Relaxed structures: amorphous Si58Ta31Sc11 oxide

A learned potential made each cell by melting and quenching, and set its density. DFT then relaxed only the atoms.

A cell of the glass (O53Sc2Si15Ta8), relaxed in r2SCAN:
78
Lattice="10.6428 0 0 0 10.6428 0 0 0 10.6428" pbc="T T T"
O 3.024 1.015 0.581
Si 5.345 6.392 0.586
O 5.916 4.843 0.742
O 6.143 2.198 0.805
O 8.72 1.902 1.056
O 3.819 6.596 1.06
Si 10.228 8.609 1.278
O 3.408 9.198 1.251
O 10.337 10.257 1.277
O 0.736 2.505 1.389
O 6.394 7.271 1.427
Si 7.278 8.625 1.387
O 3.918 3.36 1.481
Si 5.502 3.502 1.546
Sc 4.758 10.635 1.519
Ta 2.525 2.162 2.026
O 0.936 8.036 1.951
O 8.779 8.315 1.974
Ta 10.155 1.264 2.083
O 6.469 9.84 2.058
Ta 2.849 7.725 2.356
O 6.094 3.508 3.041
O 1.308 0.758 3.127
O 3.717 0.924 3.19
O 2.285 6.136 3.348
O 4.501 7.649 3.431
O 2.303 3.443 3.479
O 9.403 1.359 3.825
Si 2.518 0.18 4.112
O 2.714 9.207 4.064
Si 2.719 4.831 4.186
Si 5.848 4.303 4.427
O 4.349 4.914 4.414
O 6.961 5.46 4.579
O 7.519 10.109 5.094
Ta 4.481 8.236 5.196
Ta 9.196 0.432 5.484
O 9.935 9.326 5.464
O 2.354 0.809 5.585
O 1.973 4.84 5.634
O 8.844 6.973 5.566
O 4.855 10.03 5.615
O 6.127 3.291 5.656
Si 7.341 6.447 5.803
O 6.179 7.597 5.769
Si 9.886 7.962 6.325
O 3.389 7.407 6.408
O 0.774 7.474 6.428
Ta 6.438 0.041 6.547
O 10.638 0.881 6.636
O 3.794 3.283 6.628
O 7.993 1.24 6.698
Si 1.548 1.19 6.984
Si 5.305 3.01 7.029
Si 2.424 4.022 6.965
O 5.43 1.437 7.344
O 1.448 2.797 7.312
O 7.284 5.703 7.25
Ta 1.995 6.965 7.821
O 9.328 8.142 7.857
O 6.65 9.575 8.029
O 2.64 5.175 8.086
O 2.2 0.408 8.226
O 5.715 3.906 8.288
O 0.415 6.417 8.786
Ta 6.972 5.176 9.042
O 2.559 8.267 8.989
Si 9.717 7.23 9.165
O 7.427 0.873 9.64
O 8.507 6.229 9.567
O 5.673 6.475 9.623
Si 6.637 10.094 9.58
Sc 3.029 10.121 9.729
O 7.806 3.564 9.826
O 5.096 10.264 10.069
O 10.149 8.197 10.378
O 7.45 9.008 10.443
Si 7.558 2.17 10.583

A cell of the glass (O56Sc4Si15Ta8), relaxed in r2SCAN:
83
Lattice="10.8425 0 0 0 10.8425 0 0 0 10.8425" pbc="T T T"
O 1.899 0.329 0.094
O 4.466 7.713 0.146
O 0.387 5.699 0.525
O 8.921 3.035 1.016
Ta 3.815 6.211 1.035
O 3.717 2.069 1.054
Ta 10.097 7.127 1.153
O 0.148 8.676 1.194
O 5.236 5.255 1.882
Sc 6.259 9.815 1.904
O 8.357 7.243 2.033
O 8.043 10.486 2.333
O 2.565 6.201 2.38
Si 4.451 1.713 2.451
O 5.787 2.712 2.515
O 4.947 0.223 2.584
Si 9.27 3.241 2.583
O 5.371 8.181 2.788
O 10.758 3.676 2.912
O 8.186 4.497 2.994
O 10.411 6.365 3.094
Ta 6.266 4.366 3.19
O 8.663 2.014 3.432
Sc 1.203 5.104 3.481
Si 8.692 0.389 3.574
O 3.487 2.231 3.639
O 10.235 10.84 3.845
Ta 8.63 6.584 3.851
O 6.644 6.274 4.023
Ta 5.172 7.711 4.521
O 8.627 8.237 4.72
O 3.443 8.429 4.729
O 1.513 1.061 4.903
O 5.669 3.934 4.921
O 1.011 9.19 4.887
O 7.848 10.783 4.921
Si 2.665 2.192 5.04
O 1.553 6.458 4.953
Si 0.447 10.708 5.057
O 2.071 3.742 5.167
O 4.362 6.11 5.344
Si 1.979 7.994 5.298
O 8.882 5.508 5.465
O 6.275 8.771 5.617
Si 7.816 9.338 5.639
Si 5.207 4.937 6.15
O 3.624 1.693 6.268
O 10.617 10.791 6.515
Sc 2.42 5.281 6.563
Si 8.103 5.108 6.829
O 6.541 5.587 6.786
O 2.094 7.754 6.907
O 8.075 3.517 7.048
O 8.466 9.389 7.104
O 4.101 4.441 7.169
O 8.582 1.078 7.649
O 3.026 10.194 7.576
O 6.042 1.841 7.65
Si 9.475 10.589 7.655
Ta 4.418 0.749 7.771
Si 7.571 2.261 7.964
O 8.77 5.924 8.057
Si 2.709 8.686 8.118
O 1.371 5.097 8.239
O 5.54 10.109 8.291
O 4.109 7.934 8.429
O 10.084 10.293 9.083
O 6.903 7.309 9.303
O 3.766 1.422 9.358
O 1.735 8.618 9.368
O 7.741 2.702 9.525
Si 8.255 6.436 9.499
Ta 5.554 8.594 9.522
O 10.179 3.843 9.702
Ta 1.113 4.554 9.959
O 9.355 7.354 10.237
O 1.811 2.861 10.289
Si 8.724 3.65 10.377
Sc 0.616 9.812 10.38
O 8.017 5.135 10.47
O 2.945 5.237 10.611
Si 2.778 1.61 10.665
O 6.113 9.768 10.825

A cell of the glass (O53Sc2Si15Ta8), relaxed in r2SCAN:
78
Lattice="10.6428 0 0 0 10.6428 0 0 0 10.6428" pbc="T T T"
O 8.356 0.028 0.027
O 3.381 10.552 0.292
O 9.879 5.134 0.496
Si 6.505 6.63 0.507
Ta 9.665 3.254 0.775
Ta 9.789 7.001 0.848
O 7.98 7.289 0.76
Si 3.895 3.254 0.946
Ta 2.124 9.424 0.948
O 10.393 1.443 1.074
O 10.573 8.778 1.229
O 3.491 4.794 1.343
O 6.529 5.185 1.251
O 5.506 7.619 1.275
O 7.92 3.002 1.362
O 2.712 2.308 1.564
O 5.284 2.912 1.744
Sc 9.29 10.389 1.774
Si 6.626 3.745 2.009
O 3.19 8.326 2.071
O 0.274 3.538 2.245
O 1.477 10.591 2.203
Ta 1.124 1.845 2.513
Si 4.632 7.8 2.617
O 9.995 6.643 2.754
Si 3.259 5.244 2.896
O 1.821 5.91 3.117
O 7.941 9.623 3.142
O 4.389 6.352 3.307
O 10.171 1.069 3.579
O 6.915 3.717 3.595
O 5.388 8.804 3.668
O 3.436 3.903 3.79
Si 6.943 9.018 4.214
O 1.923 1.739 4.286
Ta 0.417 6.485 4.321
O 0.978 8.207 4.758
O 7.305 7.567 4.862
Ta 3.59 2.523 5.104
Si 6.788 3.517 5.203
O 4.264 0.744 5.342
Ta 0.025 1.217 5.445
O 0.128 3.183 5.363
O 9.5 6.311 5.433
O 5.244 3.309 5.619
O 6.641 10.113 5.57
O 9.118 0.074 5.66
O 1.361 5.456 5.688
O 7.491 2.129 5.757
O 7.332 4.914 5.791
Si 7.947 6.421 5.845
O 1.244 10.517 6
O 3.163 8.815 6.097
Si 1.539 8.944 6.104
Si 7.752 0.599 6.289
Si 1.099 4.029 6.354
O 2.537 3.159 6.486
Ta 4.657 9.856 6.529
O 10.246 1.641 7.305
O 7.709 6.906 7.369
O 0.888 8.239 7.392
O 5.512 8.355 7.437
O 7.659 0.429 7.903
O 0.569 4.015 7.869
O 4.226 0.174 7.97
Si 6.669 7.662 8.353
Si 0.194 2.538 8.499
O 9.827 9.72 8.689
Si 0.315 8.58 8.88
O 1.442 1.805 9.174
O 7.4 8.832 9.152
Si 8.325 10.154 9.151
Sc 3.262 1.247 9.445
O 9.676 2.873 9.585
O 6.193 6.626 9.552
O 10.355 7.288 9.652
O 1.584 9.07 9.763
O 4.072 2.913 10.049

A cell of the glass (O56Sc4Si15Ta8), relaxed in r2SCAN:
83
Lattice="10.8425 0 0 0 10.8425 0 0 0 10.8425" pbc="T T T"
O 0.185 4.146 0.109
O 9.21 10.304 0.153
O 4.511 8.232 0.391
O 5.443 3.047 0.696
O 10.14 1.827 0.799
O 7.566 1.497 1.031
O 3.142 6.107 1.05
O 0.648 6.581 1.023
Si 8.995 0.742 1.099
O 5.38 10.567 1.054
Si 0.081 3.125 1.346
Ta 7.07 3.43 1.304
Ta 4.092 9.5 1.792
O 1.523 2.549 1.856
Si 1.974 6.873 1.918
O 9.471 8.282 1.853
O 2.374 8.431 1.978
O 2.966 0.236 2.055
O 6.959 5.187 2.151
O 10.15 3.924 2.527
O 9.144 0.256 2.636
Si 2.055 1.322 2.772
O 7.101 3.038 3.31
O 1.617 6.346 3.419
O 4.876 8.907 3.416
O 0.79 0.576 3.489
Ta 9.151 8.106 3.63
O 8.6 6.3 3.746
O 7.453 8.841 3.824
Si 10.079 0.541 3.893
O 2.923 1.999 4.005
Ta 7.279 4.777 3.993
Sc 10.572 5.034 4.068
O 5.997 0.224 4.348
Si 6.052 9.472 4.409
O 10.657 7.383 4.745
O 9.705 1.81 4.778
O 9.768 9.978 4.752
O 1.146 4.028 4.935
O 5.725 5.236 4.979
O 8.796 4.221 5.145
O 2.205 9.123 5.099
Sc 5.09 1.696 5.195
Si 2.239 2.907 5.276
Ta 1.727 7.418 5.274
O 3.339 6.36 5.405
O 3.723 3.643 5.572
Si 4.308 5.157 5.826
O 5.999 8.898 5.936
O 6.73 2.605 5.972
Ta 8.518 2.465 6.215
O 1.765 1.82 6.319
Si 9.523 10.134 6.443
Sc 1.963 10.681 6.548
O 8.586 0.591 6.732
O 4.349 0.712 6.652
O 8.589 8.845 6.76
O 0.121 10.213 7.058
O 1.357 7.381 7.164
O 4.507 5.228 7.413
Ta 6.874 8.724 7.656
O 8.847 3.219 7.923
O 6.296 7.002 7.938
O 2.995 9.909 7.995
Si 4.292 0.005 8.141
O 5.722 9.995 8.399
Si 5.595 5.645 8.516
O 6.713 4.527 8.581
Si 1.258 7.342 8.793
Si 7.668 3.317 9.09
O 6.954 1.908 9.183
O 0.638 5.904 9.21
O 8.019 8.584 9.34
O 4.184 1.011 9.366
O 2.696 7.417 9.528
O 0.155 8.414 9.476
O 4.882 5.955 9.918
Ta 9.418 8.428 10.522
Sc 5.68 1.207 10.558
O 8.124 3.825 10.593
O 9.364 6.488 10.61
Si 3.793 6.92 10.631
Si 10.804 5.709 10.674

A cell of the glass (O53Sc2Si15Ta8), relaxed in r2SCAN:
78
Lattice="10.6428 0 0 0 10.6428 0 0 0 10.6428" pbc="T T T"
O 5.61 7.472 0.02
O 10.509 7.545 0.059
O 10.546 2.004 0.25
Sc 2.702 5.091 0.295
Si 5.964 5.968 0.547
O 3.704 10.446 0.591
O 4.696 5.035 0.669
O 5.573 1.711 0.982
Si 0.914 2.211 1.461
O 2.2 3.182 1.5
Si 0.671 7.367 1.482
O 1.53 6.05 1.558
O 1.677 8.657 1.776
O 6.8 6.157 1.945
O 1.457 0.778 2.045
Ta 2.873 10.049 2.223
O 10.037 7.31 2.543
Si 5.283 1.808 2.579
O 8.9 4.705 2.636
O 0.114 2.839 2.773
Ta 8.35 6.548 2.949
O 4.613 9.298 2.902
O 3.784 1.318 2.99
O 7.54 8.435 3.105
O 5.555 3.312 3.16
O 6.291 0.763 3.354
Si 9.515 3.537 3.542
Sc 2.328 2.7 3.571
O 8.448 2.384 3.992
Ta 6.171 9.259 3.977
O 2.467 9.768 4.219
O 3.442 3.805 4.644
Si 5.038 3.83 4.662
O 8.302 6.234 4.777
O 1.201 1.579 4.878
O 10.055 4.211 4.922
Ta 7.176 1.531 5.105
O 5.623 5.212 5.241
O 5.815 7.937 5.243
O 7.018 10.326 5.403
O 5.666 2.554 5.544
Ta 1.63 10.629 5.569
Ta 9.472 5.462 6.245
O 0.149 9.627 6.202
O 10.453 7.026 6.276
Ta 5.678 6.585 6.683
O 7.981 1.844 6.767
O 2.779 0.416 6.998
O 3.959 7.045 7.057
Si 0.22 8.323 7.172
O 2.027 5.459 7.353
O 7.93 5.697 7.365
O 1.853 2.823 7.454
O 10.368 4.455 7.57
O 1.722 8.098 7.688
O 5.643 5.05 7.951
Si 2.658 6.783 8.045
Si 1.277 4.221 8.084
O 6.415 7.74 8.078
Si 2.287 1.456 8.17
Si 7.762 1.988 8.372
O 9.806 8.509 8.353
Si 7.107 4.916 8.615
O 7.895 3.534 8.73
O 0.985 0.762 8.849
O 6.314 1.539 8.9
O 8.973 1.155 8.998
O 3.528 1.584 9.194
O 1.48 4.16 9.645
O 2.936 6.603 9.576
Si 6.46 8.322 9.597
O 5.746 9.779 9.609
Si 10.317 0.842 9.798
Si 9.581 8.622 9.953
Ta 4.985 0.772 10.086
O 7.133 5.512 10.101
O 7.99 8.455 10.162
O 10.083 10.061 10.504

A cell of the glass (O53Sc2Si15Ta8), relaxed in r2SCAN:
78
Lattice="10.6428 0 0 0 10.6428 0 0 0 10.6428" pbc="T T T"
O 5.409 2.352 0.015
O 7.738 0.983 0.11
Si 8.166 10.134 0.577
O 0.897 5.74 0.992
O 8.938 5.049 1.068
O 4.752 0.207 1.234
O 9.638 10.139 1.243
Si 4.724 1.813 1.366
O 5.039 8.187 1.372
O 3.125 2.145 1.548
O 6.299 5.842 1.513
Si 10.038 6.015 1.636
Ta 1.316 1.691 1.664
O 9.615 7.55 1.749
O 7.108 9.725 1.74
O 1.485 8.172 1.892
Si 5.514 9.622 1.933
Si 5.191 6.788 2.224
O 3.758 6.107 2.294
O 0.34 3.012 2.531
Ta 10.63 9.036 2.54
O 1.088 0.179 2.608
O 5.524 2.473 2.597
Sc 2.058 6.623 3.021
O 10.472 5.596 3.191
O 5.123 9.75 3.51
Si 0.299 4.117 3.73
O 5.766 7.24 3.707
Si 5.863 3.19 4
O 7.225 4.073 4.008
O 9.382 8.976 4.024
O 1.819 4.452 4.107
O 1.242 8.411 4.298
O 4.614 4.085 4.548
Si 5.627 8.627 4.555
O 9.848 3.649 4.814
O 3.007 6.363 4.878
O 6.092 2.003 5.111
O 8.297 6.496 5.139
O 6.992 9.136 5.23
O 2.49 2.512 5.504
Ta 8.342 4.641 5.513
Ta 3.092 4.479 5.689
Ta 8.624 8.279 5.666
O 4.544 8.414 5.738
Si 1.163 8.897 5.838
O 1.714 10.44 6.047
Si 3.471 7.29 6.119
O 10.329 8.769 6.454
Ta 2.751 1.191 6.729
O 7.068 3.885 6.678
O 4.534 0.796 6.845
O 1.554 4.698 6.849
O 2.188 8.015 6.764
Ta 5.742 2.444 6.926
O 9.518 5.063 7.002
O 4.016 6.042 7.007
O 4.204 3.446 7.15
O 8.03 8.139 7.483
Si 0.214 4.691 7.782
O 6.621 1.725 8.432
O 0.058 3.16 8.38
O 2.195 1.661 8.467
O 5.821 7.957 8.948
O 0.447 5.686 9.037
Sc 4.551 6.457 8.975
Si 7.421 8.031 8.98
Si 1.198 2.579 9.358
O 5.725 5.074 9.572
O 8.008 6.635 9.642
O 8.031 9.209 9.911
Si 6.891 2.106 9.994
O 2.879 6.328 9.955
O 7.74 3.457 10.093
O 1.914 3.823 10.12
Si 1.591 5.458 10.176
O 0.672 1.582 10.549
Ta 7.267 5.234 10.626
